Relaxed structures: Ti6RuTeSe

The Se and Te atoms of Ti6RuTeSe were arranged in different patterns on the sites that they share. All patterns used one cell of 18 atoms with 4 of these sites, and the atoms and the lattice relaxed.

Ti6RuTeSe (P-6), relaxed in r2SCAN+SOC:
{"group": "P-6", "cell": {"a": 7.194, "c": 3.4}, "sites": [["Ru", "1a", 0, 0, 0], ["Se", "1d", "1/3", "2/3", 0.5], ["Te", "1f", "2/3", "1/3", 0.5], ["Ti", "3j", 0.0217, 0.6014, 0], ["Ti", "3k", 0.009, 0.2579, 0.5]]}

Ti6RuTeSe (P-62m), relaxed in PBEsol:
{"group": "P-62m", "cell": {"a": 7.126, "c": 6.748}, "sites": [["Ru", "2e", 0, 0, 0.2695], ["Se", "2d", "1/3", "2/3", 0.5], ["Te", "2c", "1/3", "2/3", 0], ["Ti", "3f", 0, 0.2416, 0], ["Ti", "3g", 0, 0.2651, 0.5], ["Ti", "6i", 0, 0.593, 0.2645]]}

Ti6RuTeSe (P-62m), relaxed in r2SCAN+SOC:
{"group": "P-62m", "cell": {"a": 7.18, "c": 6.833}, "sites": [["Ru", "2e", 0, 0, 0.2693], ["Se", "2d", "1/3", "2/3", 0.5], ["Te", "2c", "1/3", "2/3", 0], ["Ti", "3f", 0, 0.2405, 0], ["Ti", "3g", 0, 0.2636, 0.5], ["Ti", "6i", 0, 0.5915, 0.2646]]}

Ti6RuTeSe (P-62c), relaxed in PBEsol:
{"group": "P-62c", "cell": {"a": 7.149, "c": 6.717}, "sites": [["Ru", "2a", 0, 0, 0], ["Se", "2c", "1/3", "2/3", 0.25], ["Te", "2d", "1/3", "2/3", 0.75], ["Ti", "6g", 0, 0.4063, 0], ["Ti", "6h", 0.0083, 0.7498, 0.25]]}

Ti6RuTeSe (P-62c), relaxed in r2SCAN+SOC:
{"group": "P-62c", "cell": {"a": 7.197, "c": 6.811}, "sites": [["Ru", "2a", 0, 0, 0], ["Se", "2d", "1/3", "2/3", 0.75], ["Te", "2c", "1/3", "2/3", 0.25], ["Ti", "6g", 0, 0.5918, 0], ["Ti", "6h", 0.008, 0.257, 0.75]]}
